Relaxed point defects in CsZn4Al5Te12 (P1)

Each is one defect in a periodic cell, named by the atoms that it adds and removes. Nearby atoms may have rearranged, and its site needn't be the most stable one. Unless it was free, the lattice is the bulk crystal's, which may come from another functional.

Cs in place of one Te atom (Al15Cs4Te35Zn12, charge +3), relaxed in r2SCAN+rVV10:
66
Lattice="6.6072 -3.8837 8.1341 5.6728 -5.1682 -8.137 9.3997 12.8667 -8.1386" pbc="T T T"
Al 14.053 4.298 -12.744
Zn 15.307 8.104 -10.763
Zn 12.199 9.808 -10.713
Te 14.867 5.571 -10.546
Te 11.398 7.425 -9.915
Te 10.453 0.427 -9.527
Al 16.861 4.219 -9.546
Te 15.906 1.987 -8.674
Al 12.306 -1.069 -8.457
Al 9.364 7.858 -8.362
Zn 8.31 0.469 -8.073
Cs 12.238 3.751 -8.115
Te 8.603 5.464 -7.49
Te 17.947 5.486 -7.468
Te 7.248 -1.833 -6.983
Te 14.051 7.317 -6.987
Te 13.384 0.239 -6.338
Te 10.417 9.255 -6.29
Al 9.588 -1.298 -6.03
Te 9.512 1.534 -5.761
Al 6.602 5.98 -5.782
Te 18.972 2.044 -5.681
Al 15.955 6.015 -5.724
Te 5.668 3.604 -5.278
Te 15.037 3.664 -5.199
Al 12.188 7.616 -5.157
Al 15.213 -1.299 -5.11
Cs 8.594 -5.116 -5.046
Al 5.587 -1.206 -4.997
Te 14.2 -3.64 -4.636
Te 11.274 5.272 -4.572
Te 4.606 -3.586 -4.495
Al 11.552 0.469 -4.452
Zn 16.989 2.455 -3.955
Zn 7.532 2.366 -3.947
Te 7.459 7.232 -3.652
Te 10.344 -1.706 -3.568
Te 16.842 7.347 -3.645
Zn 3.917 4.172 -3.419
Zn 13.332 4.215 -3.3
Te 16.213 0.044 -3.091
Te 6.652 0.058 -2.961
Te 13.176 8.876 -3.05
Zn 12.447 -3.177 -2.809
Zn 9.546 5.869 -2.714
Te 2.65 1.959 -2.493
Te 12.205 1.916 -2.411
Te 8.637 3.503 -1.856
Te 11.349 -5.434 -1.787
Al 14.159 0.418 -1.529
Al 4.575 0.588 -1.419
Te 7.569 -3.398 -1.247
Te 14.213 5.547 -1.243
Te 13.037 -1.797 -0.647
Te 3.609 -1.651 -0.446
Al 9.303 -5.035 -0.204
Cs 15.844 8.878 -0.084
Cs 9.464 0.06 -0.035
Zn 5.579 -3.149 0.545
Zn 12.27 5.793 0.503
Te 5.49 1.978 0.752
Te 11.297 3.413 1.132
Te 10.417 -3.605 1.781
Te 6.708 -1.742 2.442
Al 8.497 -3.331 3.547
Zn 5.307 -2.03 4.557

Cs in place of one Te atom (Al15Cs4Te35Zn12, charge -1), relaxed in r2SCAN+rVV10:
66
Lattice="6.6072 -3.8837 8.1341 5.6728 -5.1682 -8.137 9.3997 12.8667 -8.1386" pbc="T T T"
Al 14.039 4.178 -12.638
Zn 12.232 9.813 -10.738
Te 14.774 5.575 -10.567
Te 11.383 7.399 -9.97
Al 16.816 4.22 -9.743
Te 10.509 0.37 -9.388
Te 15.961 1.971 -8.724
Al 9.29 7.77 -8.49
Cs 12.306 3.735 -8.143
Zn 8.612 0.437 -7.596
Te 17.903 5.518 -7.594
Te 8.566 5.431 -7.53
Te 14.009 7.305 -6.966
Te 7.64 -1.941 -6.882
Te 13.342 0.152 -6.372
Te 10.28 8.879 -6.32
Al 6.564 5.887 -5.783
Al 15.986 6.026 -5.806
Te 9.603 1.973 -5.695
Te 19.032 1.952 -5.719
Cs 7.334 -5.964 -5.348
Al 5.655 -1.319 -5.234
Te 5.593 3.568 -5.168
Te 15.086 3.66 -5.23
Al 15.165 -1.327 -5.092
Al 12.268 7.629 -5.011
Al 9.079 -3.095 -4.847
Al 11.44 0.535 -4.561
Te 14.146 -3.617 -4.463
Te 11.347 5.27 -4.529
Zn 10.604 -5.08 -4.419
Te 4.637 -3.57 -4.427
Zn 7.613 2.355 -3.976
Zn 17.038 2.405 -4.018
Te 16.837 7.325 -3.702
Te 7.434 7.086 -3.646
Zn 7.103 -3.19 -3.407
Te 10.464 -1.478 -3.313
Zn 13.376 4.137 -3.303
Zn 3.874 4.182 -3.268
Te 13.125 9.362 -3.293
Te 6.684 -0.046 -3.162
Te 16.242 0.001 -3.103
Zn 9.559 5.762 -2.695
Zn 12.437 -3.071 -2.54
Te 12.297 1.849 -2.44
Te 2.719 1.882 -2.449
Te 11.327 -5.391 -1.824
Te 8.656 3.435 -1.835
Al 14.174 0.286 -1.511
Al 4.712 0.459 -1.482
Te 14.204 5.58 -1.288
Te 7.506 -3.283 -0.881
Te 3.543 -1.68 -0.455
Te 13.263 -1.879 -0.409
Cs 15.694 9.119 -0.433
Al 6.6 3.893 -0.302
Al 9.331 -4.945 -0.243
Cs 9.39 0.03 0.096
Zn 12.26 5.741 0.476
Te 5.76 1.635 0.575
Zn 5.465 -3.098 0.739
Te 11.27 3.362 1.147
Te 10.421 -3.619 1.793
Te 6.661 -1.672 2.565
Al 8.451 -3.28 3.561

Cs in place of one Te atom (Al15Cs4Te35Zn12, charge -3), relaxed in r2SCAN+rVV10:
66
Lattice="6.6072 -3.8837 8.1341 5.6728 -5.1682 -8.137 9.3997 12.8667 -8.1386" pbc="T T T"
Cs 15.051 7.613 -16.152
Al 14.018 4.319 -12.671
Zn 12.301 9.812 -10.804
Te 14.7 5.662 -10.564
Te 11.359 7.49 -9.885
Al 16.955 4.555 -9.632
Te 10.398 0.409 -9.4
Te 15.913 2.197 -8.731
Al 12.213 -1.127 -8.397
Al 9.294 7.85 -8.329
Cs 12.213 3.838 -8.08
Te 8.483 5.457 -7.658
Zn 8.515 0.649 -7.56
Te 17.813 5.395 -7.206
Te 7.426 -1.742 -6.98
Te 13.974 7.329 -6.914
Te 13.328 0.308 -6.448
Te 10.356 9.21 -6.255
Al 6.612 6.011 -5.876
Al 9.337 -3.084 -5.744
Te 18.937 2.044 -5.673
Te 9.688 1.878 -5.597
Al 15.865 6.05 -5.621
Te 5.666 3.654 -5.247
Te 8.453 -5.423 -5.11
Al 5.627 -1.267 -5.076
Al 15.177 -1.135 -5.121
Te 14.928 3.691 -5.059
Al 12.226 7.716 -4.982
Te 4.689 -3.603 -4.495
Te 11.206 5.376 -4.522
Al 11.606 0.307 -4.377
Zn 7.638 2.41 -4.017
Zn 16.991 2.542 -3.935
Te 7.41 7.209 -3.689
Te 10.268 -1.89 -3.64
Te 16.886 7.382 -3.589
Zn 13.021 -1.697 -3.363
Zn 3.944 4.223 -3.36
Zn 6.597 -4.868 -3.17
Zn 13.188 4.249 -3.195
Te 6.761 0.025 -3.074
Te 16.277 0.116 -3.093
Te 13.363 8.931 -3.039
Zn 8.827 -6.433 -2.654
Zn 9.495 5.908 -2.618
Te 2.838 1.863 -2.533
Cs 12.19 -5.173 -2.381
Te 12.043 1.967 -2.358
Al 13.918 0.214 -1.945
Te 8.555 3.518 -1.803
Al 4.723 0.41 -1.482
Te 14.207 5.63 -1.223
Te 7.489 -3.499 -1.133
Te 13.143 -1.911 -0.582
Al 9.288 -5.373 -0.463
Te 3.634 -1.726 -0.507
Cs 9.496 -0.218 -0.04
Zn 12.189 5.914 0.443
Zn 5.628 -3.145 0.637
Te 5.701 1.688 0.649
Te 11.293 3.517 1.112
Te 10.456 -3.767 1.72
Te 6.774 -1.762 2.506
Al 8.55 -3.341 3.44
Te 8.653 1.604 3.394

Cs in place of one Te atom (Al15Cs4Te35Zn12, charge +2, atomic moments summing to 0.4 μB), relaxed in r2SCAN+rVV10:
66
Lattice="6.6072 -3.8837 8.1341 5.6728 -5.1682 -8.137 9.3997 12.8667 -8.1386" pbc="T T T"
Al 14.032 4.298 -12.746
Zn 15.358 8.092 -10.786
Zn 12.205 9.743 -10.756
Te 14.865 5.576 -10.552
Te 11.372 7.389 -9.912
Al 16.865 4.222 -9.551
Te 10.405 0.374 -9.391
Te 15.884 2.01 -8.672
Al 9.323 7.89 -8.386
Al 12.227 -1.159 -8.34
Cs 12.214 3.742 -8.105
Zn 8.384 0.681 -7.729
Te 8.54 5.525 -7.493
Te 17.946 5.479 -7.468
Te 7.401 -1.789 -7.024
Te 14.044 7.297 -6.99
Al 9.935 -1.515 -6.313
Te 13.311 0.221 -6.295
Te 10.398 9.273 -6.306
Al 6.54 6.008 -5.766
Te 9.494 1.988 -5.705
Te 18.949 2.05 -5.678
Al 15.945 5.988 -5.723
Te 15.008 3.65 -5.179
Te 5.589 3.657 -5.208
Al 12.194 7.657 -5.151
Cs 8.587 -5.16 -5.11
Al 5.731 -1.263 -5.055
Al 15.149 -1.295 -5.076
Te 14.156 -3.643 -4.583
Al 11.318 0.507 -4.551
Te 11.259 5.341 -4.556
Te 4.66 -3.605 -4.518
Zn 16.954 2.406 -3.948
Zn 7.549 2.476 -3.95
Te 10.254 -1.734 -3.666
Te 7.427 7.252 -3.631
Te 16.856 7.308 -3.649
Zn 3.861 4.209 -3.323
Zn 13.274 4.191 -3.283
Te 6.726 0.062 -3.057
Te 13.191 8.95 -3.069
Te 16.176 0.018 -3.047
Zn 12.399 -3.033 -2.794
Zn 9.497 5.853 -2.69
Te 2.688 1.886 -2.485
Te 12.135 1.896 -2.454
Te 11.376 -5.386 -1.803
Te 8.575 3.534 -1.795
Al 14.088 0.443 -1.525
Al 4.657 0.477 -1.515
Te 14.173 5.589 -1.257
Te 7.594 -3.412 -1.245
Te 13.037 -1.765 -0.604
Te 3.639 -1.727 -0.509
Al 9.338 -5.049 -0.208
Cs 15.879 8.929 -0.086
Cs 9.482 0.038 -0.045
Zn 5.602 -3.188 0.537
Zn 12.233 5.799 0.509
Te 5.713 1.62 0.643
Te 11.234 3.437 1.147
Te 10.492 -3.664 1.776
Te 6.776 -1.811 2.439
Al 8.568 -3.393 3.544
Zn 5.357 -1.979 4.555

Cs in place of one Te atom (Al15Cs4Te35Zn12, charge -2, atomic moments summing to 0.4 μB), relaxed in r2SCAN+rVV10:
66
Lattice="6.6072 -3.8837 8.1341 5.6728 -5.1682 -8.137 9.3997 12.8667 -8.1386" pbc="T T T"
Al 14.073 4.338 -12.653
Zn 12.279 9.81 -10.801
Te 14.895 5.708 -10.568
Te 11.393 7.471 -9.89
Al 16.895 4.315 -9.556
Te 10.405 0.408 -9.413
Te 15.882 2.062 -8.666
Al 12.205 -1.138 -8.405
Al 9.324 7.843 -8.337
Cs 12.212 3.834 -8.084
Cs 9.405 12.762 -8.024
Zn 8.538 0.661 -7.567
Te 8.5 5.469 -7.634
Te 17.807 5.409 -7.299
Te 7.448 -1.739 -6.983
Te 13.98 7.342 -6.898
Te 13.309 0.274 -6.436
Te 10.378 9.222 -6.267
Al 6.624 6.018 -5.849
Al 9.369 -3.062 -5.743
Te 9.709 1.868 -5.589
Te 18.962 2.047 -5.642
Al 15.866 6.03 -5.631
Te 8.424 -5.4 -5.153
Te 5.686 3.659 -5.237
Al 5.606 -1.257 -5.127
Al 15.146 -1.162 -5.095
Te 14.941 3.678 -5.071
Al 12.215 7.731 -4.988
Te 4.631 -3.584 -4.537
Te 11.227 5.391 -4.506
Al 11.611 0.292 -4.355
Zn 7.652 2.397 -4.031
Zn 16.985 2.516 -3.919
Te 7.432 7.243 -3.661
Te 10.262 -1.902 -3.611
Te 16.868 7.378 -3.618
Zn 3.949 4.223 -3.368
Zn 6.613 -4.741 -3.267
Zn 13.023 -1.695 -3.318
Zn 13.206 4.242 -3.192
Te 6.734 0.019 -3.119
Te 16.28 0.098 -3.088
Te 13.299 9.024 -2.994
Zn 8.942 -6.387 -2.733
Te 2.831 1.85 -2.583
Zn 9.473 5.857 -2.628
Te 12.057 1.974 -2.352
Cs 12.204 -5.146 -2.236
Al 13.937 0.235 -1.913
Te 8.551 3.486 -1.801
Al 4.712 0.413 -1.51
Te 7.42 -3.408 -1.167
Te 14.223 5.626 -1.218
Te 13.156 -1.881 -0.551
Al 9.122 -5.299 -0.525
Te 3.61 -1.716 -0.523
Cs 9.495 -0.169 -0.019
Zn 12.243 5.845 0.502
Te 5.701 1.671 0.631
Zn 5.584 -3.107 0.66
Te 11.283 3.485 1.144
Te 10.417 -3.784 1.627
Te 6.727 -1.753 2.546
Al 8.532 -3.346 3.398
Te 8.618 1.577 3.428

Zn in place of one Te atom (Al15Cs3Te35Zn13, charge +2), relaxed in r2SCAN+rVV10:
66
Lattice="6.6072 -3.8837 8.1341 5.6728 -5.1682 -8.137 9.3997 12.8667 -8.1386" pbc="T T T"
Al 14.123 4.345 -12.683
Zn 12.303 9.736 -10.734
Te 14.947 5.701 -10.55
Te 11.417 7.389 -9.89
Al 16.896 4.277 -9.593
Te 10.436 0.43 -9.384
Te 15.945 2.057 -8.66
Al 12.235 -1.114 -8.374
Al 9.39 7.881 -8.341
Cs 12.281 3.8 -8.102
Cs 9.399 12.779 -8.068
Zn 8.517 0.624 -7.628
Te 8.574 5.516 -7.458
Te 18.007 5.52 -7.491
Te 7.427 -1.743 -7
Te 14.064 7.311 -6.938
Te 13.301 0.222 -6.301
Te 10.457 9.234 -6.259
Al 9.456 -2.931 -5.838
Te 9.523 2.023 -5.656
Al 6.58 6.042 -5.73
Al 16.006 6.01 -5.726
Te 18.995 2.048 -5.643
Te 5.619 3.686 -5.184
Te 15.05 3.669 -5.17
Al 15.189 -1.264 -5.097
Al 12.249 7.651 -5.055
Al 5.694 -1.284 -5.043
Te 8.545 -5.246 -4.907
Te 14.219 -3.644 -4.596
Al 11.352 0.562 -4.55
Te 4.677 -3.6 -4.489
Te 11.29 5.333 -4.505
Zn 16.999 2.446 -3.928
Zn 7.554 2.472 -3.92
Te 10.303 -1.732 -3.645
Te 7.474 7.285 -3.607
Te 16.9 7.288 -3.626
Zn 3.907 4.19 -3.269
Zn 13.324 4.2 -3.264
Zn 6.528 -4.783 -3.089
Te 16.184 0.039 -3.052
Te 6.7 0.074 -3.05
Te 13.326 8.956 -2.988
Zn 12.668 -2.638 -2.882
Zn 9.534 5.88 -2.65
Zn 9.958 -4.758 -2.58
Te 2.661 1.914 -2.464
Te 12.169 1.872 -2.428
Te 8.59 3.539 -1.767
Al 14.131 0.436 -1.476
Al 4.617 0.457 -1.505
Te 14.223 5.564 -1.222
Te 7.495 -3.341 -1.13
Te 13.104 -1.802 -0.518
Te 3.587 -1.705 -0.477
Al 9.319 -4.957 -0.192
Cs 9.508 0.031 -0.041
Zn 12.284 5.835 0.529
Zn 5.526 -3.135 0.606
Te 5.735 1.668 0.618
Te 11.278 3.458 1.148
Te 10.508 -3.628 1.782
Te 6.82 -1.745 2.462
Al 8.54 -3.394 3.569
Zn 4.658 -1.898 3.763

Zn in place of one Te atom (Al15Cs3Te35Zn13, charge -4), loosely relaxed in r2SCAN+rVV10:
66
Lattice="6.6072 -3.8837 8.1341 5.6728 -5.1682 -8.137 9.3997 12.8667 -8.1386" pbc="T T T"
Al 14.117 4.354 -12.718
Zn 12.394 9.809 -10.774
Te 14.927 5.723 -10.615
Te 11.369 7.41 -9.945
Al 16.885 4.282 -9.671
Te 10.513 0.355 -9.327
Te 15.925 2.06 -8.726
Al 9.357 7.9 -8.378
Cs 5.822 -5.047 -8.142
Cs 12.235 3.684 -8.105
Zn 8.523 0.637 -7.682
Te 17.934 5.543 -7.544
Te 8.497 5.557 -7.498
Te 7.475 -1.668 -6.962
Te 14.042 7.333 -6.974
Al 9.889 -3.01 -6.375
Te 13.251 0.208 -6.335
Te 10.427 9.287 -6.339
Al 15.986 6.051 -5.751
Te 9.526 2.056 -5.664
Te 18.965 2.051 -5.685
Al 6.492 6.015 -5.728
Te 8.431 -5.183 -5.213
Te 15.031 3.694 -5.194
Al 5.759 -1.196 -5.055
Al 15.012 -1.25 -5.091
Te 5.573 3.692 -5.142
Al 12.262 7.759 -5.078
Te 4.693 -3.557 -4.561
Al 11.311 0.461 -4.589
Te 14.128 -3.618 -4.512
Te 11.29 5.427 -4.534
Zn 7.558 2.392 -3.87
Zn 16.949 2.394 -3.949
Te 10.214 -1.717 -3.744
Te 7.476 7.291 -3.656
Te 16.908 7.303 -3.673
Zn 6.718 -4.754 -3.355
Zn 13.279 4.195 -3.293
Zn 3.815 4.208 -3.179
Te 16.159 0.008 -3.055
Te 13.293 9.134 -3.096
Te 6.556 0.122 -2.994
Zn 12.241 -3.026 -2.751
Zn 9.456 5.727 -2.644
Te 2.721 1.878 -2.451
Te 12.143 1.9 -2.473
Te 11.372 -5.431 -1.82
Te 8.435 3.548 -1.713
Al 14.066 0.425 -1.523
Te 14.187 5.606 -1.252
Te 7.533 -3.404 -1.247
Al 4.877 0.935 -0.794
Te 13.105 -1.777 -0.577
Te 3.653 -1.674 -0.574
Al 9.361 -4.922 -0.262
Cs 9.481 -0.045 -0.219
Al 6.066 3.295 -0.028
Zn 5.554 -3.086 0.474
Zn 12.225 5.805 0.507
Zn 6.428 1.106 1.218
Te 11.194 3.458 1.179
Te 10.421 -3.612 1.799
Te 6.669 -1.776 2.451
Al 8.485 -3.264 3.594
Zn 4.64 -1.268 4.124

Zn in place of one Te atom (Al15Cs3Te35Zn13, charge +1, atomic moments summing to 0.4 μB), loosely relaxed in r2SCAN+rVV10:
66
Lattice="6.6072 -3.8837 8.1341 5.6728 -5.1682 -8.137 9.3997 12.8667 -8.1386" pbc="T T T"
Al 14.119 4.351 -12.677
Zn 12.325 9.726 -10.727
Te 14.952 5.713 -10.556
Te 11.395 7.383 -9.885
Al 16.901 4.288 -9.592
Te 10.4 0.428 -9.403
Te 15.938 2.062 -8.678
Al 12.203 -1.119 -8.397
Al 9.363 7.869 -8.34
Cs 12.259 3.823 -8.118
Cs 9.456 12.76 -8.007
Zn 8.463 0.653 -7.651
Te 8.524 5.493 -7.508
Te 17.971 5.474 -7.443
Te 7.396 -1.722 -7.005
Te 14.065 7.34 -6.92
Te 13.277 0.247 -6.35
Te 10.441 9.241 -6.269
Al 9.392 -2.939 -5.786
Al 6.557 6.043 -5.756
Te 9.506 2.079 -5.705
Al 15.988 6.018 -5.706
Te 18.973 2.037 -5.636
Te 5.597 3.689 -5.215
Te 15.024 3.679 -5.158
Al 15.145 -1.247 -5.12
Te 8.505 -5.263 -4.966
Al 5.676 -1.28 -5.04
Al 12.278 7.731 -5.026
Te 14.213 -3.62 -4.654
Al 11.309 0.563 -4.605
Te 4.699 -3.609 -4.466
Te 11.304 5.398 -4.502
Zn 7.54 2.473 -3.959
Zn 16.973 2.445 -3.922
Te 10.282 -1.668 -3.679
Te 7.447 7.289 -3.624
Te 16.896 7.276 -3.597
Zn 3.867 4.207 -3.311
Zn 13.301 4.197 -3.255
Zn 6.627 -4.79 -3.136
Te 16.154 0.036 -3.07
Te 6.688 0.086 -3.049
Te 13.357 9.061 -2.972
Zn 12.46 -3.022 -2.888
Zn 9.507 5.888 -2.665
Te 12.126 1.872 -2.468
Te 2.645 1.924 -2.449
Zn 10.885 -4.903 -2.197
Te 8.567 3.544 -1.796
Al 14.062 0.39 -1.532
Al 4.615 0.476 -1.492
Te 7.581 -3.368 -1.161
Te 14.22 5.578 -1.228
Te 13.054 -1.861 -0.617
Te 3.644 -1.727 -0.489
Al 9.319 -5.031 -0.18
Cs 9.487 0.012 -0.058
Zn 12.272 5.837 0.517
Zn 5.621 -3.141 0.578
Te 5.695 1.688 0.643
Te 11.258 3.473 1.137
Te 10.473 -3.65 1.813
Te 6.803 -1.749 2.485
Al 8.516 -3.392 3.592
Zn 4.719 -1.632 3.961

Zn in place of one Te atom (Al15Cs3Te35Zn13, charge -3, atomic moments summing to 0.4 μB), loosely relaxed in r2SCAN+rVV10:
66
Lattice="6.6072 -3.8837 8.1341 5.6728 -5.1682 -8.137 9.3997 12.8667 -8.1386" pbc="T T T"
Al 14.121 4.365 -12.708
Zn 12.41 9.802 -10.76
Te 14.959 5.754 -10.627
Te 11.384 7.42 -9.922
Al 16.882 4.276 -9.664
Te 10.461 0.357 -9.362
Te 15.907 2.065 -8.703
Al 9.358 7.921 -8.371
Cs 12.241 3.701 -8.101
Zn 8.498 0.681 -7.696
Te 17.936 5.531 -7.533
Te 8.495 5.576 -7.496
Te 7.515 -1.664 -6.97
Te 14.032 7.321 -6.959
Te 13.175 0.141 -6.38
Te 10.436 9.301 -6.328
Al 9.876 -2.843 -6.121
Te 9.54 2.082 -5.685
Te 18.961 2.052 -5.671
Al 6.493 6.048 -5.729
Al 15.983 6.037 -5.743
Te 8.52 -5.134 -5.237
Te 5.58 3.708 -5.165
Te 15.016 3.69 -5.17
Al 5.742 -1.239 -5.1
Al 14.988 -1.232 -5.104
Al 12.245 7.752 -5.059
Te 14.092 -3.619 -4.573
Al 11.327 0.516 -4.578
Te 4.711 -3.58 -4.549
Te 11.259 5.428 -4.49
Zn 7.582 2.448 -3.909
Zn 16.955 2.411 -3.933
Te 10.245 -1.669 -3.666
Te 7.466 7.305 -3.641
Te 16.92 7.275 -3.649
Zn 6.768 -4.749 -3.37
Zn 13.272 4.221 -3.269
Zn 3.791 4.227 -3.246
Te 16.135 0.019 -3.061
Te 6.694 0.082 -3.098
Te 13.294 9.132 -3.088
Zn 12.285 -3.055 -2.741
Zn 9.407 5.709 -2.593
Te 2.783 1.86 -2.465
Te 12.126 1.926 -2.452
Te 11.4 -5.441 -1.804
Te 8.354 3.506 -1.674
Al 14.056 0.447 -1.517
Te 7.558 -3.412 -1.243
Te 14.189 5.628 -1.238
Al 4.997 0.826 -1.123
Te 13.082 -1.762 -0.58
Te 3.735 -1.626 -0.586
Al 9.374 -4.947 -0.255
Cs 9.476 -0.015 -0.117
Al 5.853 3.233 -0.113
Cs 0.154 0.09 -0.004
Zn 5.586 -3.123 0.49
Zn 12.222 5.821 0.513
Zn 6.194 0.954 1.166
Te 11.184 3.478 1.181
Te 10.443 -3.62 1.799
Te 6.7 -1.821 2.479
Al 8.512 -3.322 3.603
Zn 4.668 -1.292 4.146

Zn in place of one Cs atom (Al15Cs2Te36Zn13, charge +1), relaxed in r2SCAN+rVV10:
66
Lattice="6.6072 -3.8837 8.1341 5.6728 -5.1682 -8.137 9.3997 12.8667 -8.1386" pbc="T T T"
Al 14.011 4.445 -12.646
Zn 12.166 9.696 -10.957
Te 14.922 5.727 -10.541
Te 11.354 7.403 -9.951
Al 16.902 4.28 -9.611
Te 10.383 0.454 -9.39
Te 15.888 2.083 -8.678
Al 9.264 7.898 -8.506
Al 12.193 -1.076 -8.387
Cs 12.227 3.803 -8.123
Zn 8.442 0.682 -7.627
Te 17.962 5.526 -7.496
Te 8.505 5.57 -7.512
Te 7.409 -1.697 -7.003
Te 14.017 7.319 -6.97
Zn 11.69 11.286 -6.865
Te 13.264 0.257 -6.322
Te 10.344 9.133 -6.269
Al 9.403 -2.853 -5.812
Al 15.981 6.027 -5.763
Al 6.518 6.071 -5.761
Te 9.507 2.096 -5.692
Te 18.95 2.11 -5.703
Te 5.574 3.724 -5.181
Te 14.987 3.7 -5.18
Al 15.097 -1.271 -5.087
Al 5.651 -1.247 -5.079
Al 12.31 7.696 -4.997
Te 8.505 -5.199 -4.929
Te 4.655 -3.592 -4.575
Al 11.282 0.555 -4.586
Te 14.103 -3.596 -4.546
Te 11.257 5.391 -4.538
Zn 16.937 2.421 -4
Zn 7.532 2.497 -3.965
Te 10.281 -1.678 -3.658
Te 7.45 7.322 -3.654
Te 16.793 7.334 -3.632
Zn 3.819 4.247 -3.298
Zn 13.26 4.209 -3.264
Zn 6.487 -4.777 -3.163
Te 6.697 0.093 -3.074
Te 16.136 0.051 -3.075
Te 13.31 9.071 -3.021
Zn 12.327 -3.115 -2.687
Zn 9.502 5.904 -2.667
Te 12.114 1.887 -2.467
Te 2.635 1.945 -2.446
Te 8.543 3.568 -1.794
Te 11.448 -5.448 -1.736
Al 14.061 0.43 -1.521
Al 4.641 0.601 -1.547
Te 14.155 5.669 -1.277
Te 7.609 -3.4 -1.246
Te 3.824 -1.807 -0.731
Te 13.065 -1.77 -0.561
Al 9.388 -4.99 -0.23
Cs 9.464 0.008 -0.005
Zn 12.228 5.847 0.502
Zn 5.758 -3.252 0.587
Te 5.698 1.705 0.631
Te 11.209 3.486 1.148
Te 10.429 -3.601 1.823
Te 6.711 -1.754 2.474
Al 8.472 -3.337 3.583
Zn 4.835 -1.461 4.297

Al in place of one Te atom (Al16Cs3Te35Zn12, charge +1), relaxed in r2SCAN+rVV10:
66
Lattice="6.6072 -3.8837 8.1341 5.6728 -5.1682 -8.137 9.3997 12.8667 -8.1386" pbc="T T T"
Cs 15.113 7.648 -16.138
Al 14.106 4.349 -12.659
Zn 12.316 9.777 -10.706
Te 14.935 5.705 -10.529
Te 11.41 7.424 -9.884
Al 16.864 4.273 -9.547
Te 10.414 0.426 -9.398
Te 15.932 2.036 -8.654
Al 12.222 -1.103 -8.384
Al 9.38 7.899 -8.332
Cs 12.256 3.822 -8.116
Zn 8.463 0.668 -7.661
Te 8.545 5.53 -7.506
Te 17.926 5.446 -7.401
Te 7.431 -1.742 -6.986
Te 14.052 7.366 -6.896
Te 13.307 0.274 -6.354
Te 10.443 9.265 -6.239
Al 9.477 -2.847 -5.76
Al 6.571 6.041 -5.757
Te 9.496 2.108 -5.724
Al 15.958 6.022 -5.673
Te 18.988 2.059 -5.62
Te 5.615 3.684 -5.219
Al 15.182 -1.222 -5.127
Te 15.007 3.684 -5.129
Al 5.686 -1.266 -5.046
Al 12.224 7.673 -5.028
Te 14.243 -3.571 -4.664
Te 8.759 -5.134 -4.557
Al 11.34 0.649 -4.62
Te 4.693 -3.592 -4.456
Te 11.281 5.348 -4.494
Zn 7.548 2.473 -3.953
Zn 16.977 2.463 -3.913
Te 10.345 -1.558 -3.684
Te 7.459 7.278 -3.614
Te 16.897 7.313 -3.594
Zn 3.882 4.242 -3.331
Zn 13.295 4.204 -3.213
Te 16.182 0.057 -3.069
Zn 6.525 -4.759 -3.024
Te 6.701 0.081 -3.045
Zn 12.444 -3.207 -2.855
Te 13.304 8.94 -2.94
Zn 9.505 5.865 -2.644
Te 2.67 1.943 -2.483
Al 10.667 -4.802 -2.403
Te 12.16 1.892 -2.443
Te 8.574 3.526 -1.781
Al 14.094 0.391 -1.524
Al 4.622 0.502 -1.497
Te 14.243 5.612 -1.217
Te 7.532 -3.356 -1.087
Te 13.087 -1.857 -0.662
Te 3.606 -1.664 -0.446
Al 9.295 -5.115 -0.246
Cs 9.537 0.004 -0.052
Zn 12.304 5.851 0.531
Zn 5.573 -3.093 0.607
Te 5.717 1.696 0.643
Te 11.292 3.49 1.127
Te 10.479 -3.69 1.757
Te 6.848 -1.724 2.492
Al 8.573 -3.396 3.562
Zn 4.683 -1.993 3.743

Al in place of one Te atom (Al16Cs3Te35Zn12, charge +3), relaxed in r2SCAN+rVV10:
66
Lattice="6.6072 -3.8837 8.1341 5.6728 -5.1682 -8.137 9.3997 12.8667 -8.1386" pbc="T T T"
Al 14.11 4.317 -12.701
Zn 12.271 9.733 -10.728
Te 14.918 5.646 -10.542
Te 11.424 7.382 -9.891
Al 16.893 4.243 -9.61
Te 10.437 0.432 -9.386
Te 15.952 2.031 -8.657
Al 12.237 -1.115 -8.384
Al 9.399 7.878 -8.344
Cs 12.277 3.778 -8.104
Cs 9.38 12.769 -8.079
Zn 8.517 0.603 -7.64
Te 18.02 5.493 -7.511
Te 8.599 5.51 -7.449
Te 7.401 -1.757 -7.022
Te 14.072 7.3 -6.958
Te 13.327 0.204 -6.305
Te 10.463 9.226 -6.254
Al 9.452 -2.926 -5.909
Te 19.002 2.044 -5.65
Al 6.597 6.021 -5.729
Al 16.012 5.996 -5.734
Te 9.503 1.996 -5.646
Te 5.631 3.663 -5.184
Te 15.063 3.655 -5.183
Al 15.231 -1.273 -5.095
Al 12.239 7.614 -5.073
Al 5.694 -1.292 -5.039
Te 8.588 -5.207 -4.795
Al 11.428 0.684 -4.565
Te 4.64 -3.596 -4.497
Te 11.29 5.297 -4.514
Zn 17.013 2.44 -3.932
Zn 7.546 2.462 -3.885
Te 10.351 -1.744 -3.702
Te 7.475 7.263 -3.605
Te 16.882 7.286 -3.634
Zn 3.928 4.174 -3.266
Zn 13.351 4.215 -3.276
Zn 6.4 -4.848 -3.083
Te 6.718 0.041 -3.041
Te 16.199 0.035 -3.046
Te 13.322 8.915 -3.002
Zn 12.772 -2.631 -2.877
Zn 9.543 5.87 -2.656
Al 9.734 -4.197 -2.55
Te 2.669 1.911 -2.462
Te 12.187 1.895 -2.4
Te 8.605 3.528 -1.753
Al 14.157 0.444 -1.467
Al 4.626 0.452 -1.515
Te 14.241 5.566 -1.229
Te 7.438 -3.384 -1.128
Te 13.099 -1.792 -0.512
Te 3.557 -1.686 -0.472
Al 9.304 -4.97 -0.123
Cs 9.525 0.053 -0.038
Zn 12.304 5.826 0.52
Te 5.752 1.657 0.606
Zn 5.433 -3.102 0.682
Te 11.306 3.448 1.146
Te 10.507 -3.609 1.8
Te 6.829 -1.735 2.457
Te 8.58 1.511 3.519
Al 8.534 -3.398 3.583
Zn 4.648 -1.971 3.719
